Relaxed point defects in VCrSi4 (P6422)

Each is one defect in a periodic cell, named by the atoms that it adds and removes. Nearby atoms may have rearranged, and its site needn't be the most stable one. Unless it was free, the lattice is the bulk crystal's, which may come from another functional.

One interstitial H atom (Cr9HSi36V9, net moment 7.9 μB), relaxed in r2SCAN with the lattice free:
55
Lattice="-0.0024 -7.7286 0.0012 6.704 -3.8622 0.0086 0.0151 -0.0019 12.6506" pbc="T T T"
Si 2.272 -5.149 0.031
Si 5.634 -10.953 2.106
Cr 3.375 -9.652 2.105
Si 1.117 -8.351 2.102
Si 5.59 -8.348 2.106
Si 3.398 -7.088 2.103
Cr 1.14 -5.79 2.105
Cr 5.611 -5.787 2.105
Si 3.359 -4.48 2.112
Si 1.162 -3.226 2.098
V 5.609 -9.652 4.209
Si 3.38 -8.352 4.201
Si 1.124 -7.084 4.21
Si 5.597 -7.082 4.214
V 3.374 -5.787 4.21
Si 1.151 -4.492 4.207
Si 5.623 -4.491 4.213
Si 3.362 -3.218 4.211
V 1.14 -1.924 4.207
Si 4.47 -9.002 6.282
Cr 2.252 -7.716 6.315
Si 0.02 -6.451 6.314
Si 4.487 -6.457 6.318
Si 2.254 -5.116 6.315
Cr 0.02 -3.857 6.318
Cr 4.491 -3.858 6.316
Si 2.254 -2.593 6.312
Si 0.021 -1.253 6.312
Si 5.495 -8.304 8.349
V 3.379 -9.644 8.419
Si 1.127 -8.358 8.422
Si 3.356 -7.063 8.433
V 1.146 -5.784 8.441
V 5.611 -5.793 8.432
Si 3.367 -4.485 8.424
Si 1.164 -3.2 8.412
Si 5.616 -3.239 8.414
H 6.709 -8.845 9.523
Cr 5.605 -9.658 10.531
Si 3.409 -8.343 10.539
Si 1.137 -7.111 10.548
Cr 3.386 -5.78 10.543
Si 5.652 -4.49 10.542
Si 3.414 -3.197 10.531
Cr 1.158 -1.928 10.531
Si 5.587 -7.071 10.552
Si 1.306 -4.427 10.6
V 2.274 -7.726 12.648
Si 0.039 -6.445 12.643
V 0.042 -3.859 12.635
Si 2.28 -2.584 12.647
Si 0.042 -1.268 12.643
Si 4.508 -8.993 12.652
Si 4.511 -6.445 12.653
V 4.513 -3.856 12.651
